Relaxed point defects in BaTeO4 (P21/c)

Each is one defect in a periodic cell, named by the atoms that it adds and removes. Nearby atoms may have rearranged, and its site needn't be the most stable one. Unless it was free, the lattice is the bulk crystal's, which may come from another functional.

One O vacancy (Ba16O63Te16), relaxed in r2SCAN:
95
Lattice="5.9565 -10.09 0.0359 0 20.18 0 12.6416 -20.18 13.6162" pbc="T T T"
O 4.191 5.372 0.327
O 4.158 -4.664 0.372
O 4.157 0.346 0.371
O 4.288 10.298 0.423
O 2.17 12.177 0.512
O 2.081 -2.898 0.708
O 2.1 2.149 0.72
O 2.105 7.168 0.674
Te 3.22 13.823 0.812
Te 3.171 -1.27 0.927
Te 3.184 3.78 0.898
Te 3.195 8.802 0.91
O 4.597 -6.84 1.979
O 4.572 -1.81 2.024
O 4.594 3.249 1.994
O 4.516 8.113 2.037
Ba 6.149 0.99 2.122
Ba 6.071 -9.118 2.206
Ba 6.082 -4.081 2.191
Ba 6.072 5.948 2.215
O 2.123 14.32 2.223
O 2.183 4.387 2.325
O 2.178 9.406 2.337
O 8.114 -10.759 2.381
O 7.205 1.862 4.418
O 7.212 -8.242 4.485
O 7.211 -3.223 4.463
Ba 9.278 3.465 4.549
O 7.202 6.927 4.482
Ba 9.275 -11.642 4.616
Ba 9.269 -6.621 4.598
Ba 9.284 -1.619 4.587
O 4.785 0.729 4.745
O 4.79 -4.349 4.799
O 4.792 5.772 4.812
O 4.789 10.8 4.8
Te 6.199 1.243 5.834
Te 6.195 -8.85 5.897
Te 6.203 -3.816 5.888
Te 6.202 6.306 5.902
O 7.273 -0.393 6.03
O 7.266 -10.485 6.11
O 7.273 -5.452 6.086
O 7.284 4.673 6.06
O 11.175 -7.227 6.44
O 11.148 -17.329 6.49
O 11.165 -12.289 6.47
O 11.144 -2.189 6.527
O 7.488 -2.883 7.147
O 7.496 2.165 7.088
O 7.476 -7.94 7.172
O 7.465 7.215 7.199
O 11.376 -9.718 7.507
O 11.379 -14.779 7.569
O 11.385 -4.688 7.563
O 11.358 0.375 7.571
Te 12.459 -11.348 7.713
Te 12.457 -6.321 7.709
Te 12.445 -16.418 7.754
Te 12.428 -1.257 7.779
O 13.861 -15.879 8.837
O 13.878 -10.796 8.789
O 13.89 -5.819 8.796
O 13.843 -20.918 8.878
Ba 9.319 1.63 8.862
Ba 9.414 -13.571 8.995
Ba 9.399 -8.547 9.008
Ba 9.395 -3.496 8.986
O 11.476 -6.955 9.136
O 11.449 -17.041 9.188
O 11.463 -11.933 9.151
O 11.41 -1.802 9.229
O 10.605 -14.414 11.234
O 10.574 -4.437 11.215
O 10.552 -9.451 11.251
Ba 12.675 -16.007 11.394
Ba 12.635 -11.05 11.412
O 14.137 -8.385 11.422
Ba 12.633 -6.077 11.394
Ba 12.695 -1.052 11.473
O 14.09 -18.407 11.618
O 14.13 -13.364 11.571
O 14.144 -3.204 11.593
Te 15.61 -8.893 12.53
Te 15.541 -23.947 12.704
Te 15.512 -18.924 12.713
Te 15.544 -13.883 12.678
O 16.614 -12.261 12.844
O 16.705 -7.123 12.842
O 16.604 -22.308 12.914
O 16.602 -17.302 12.888
O 14.546 -15.493 13.248
O 14.559 -5.393 13.177
O 14.523 -20.532 13.276
O 14.561 -10.474 13.26
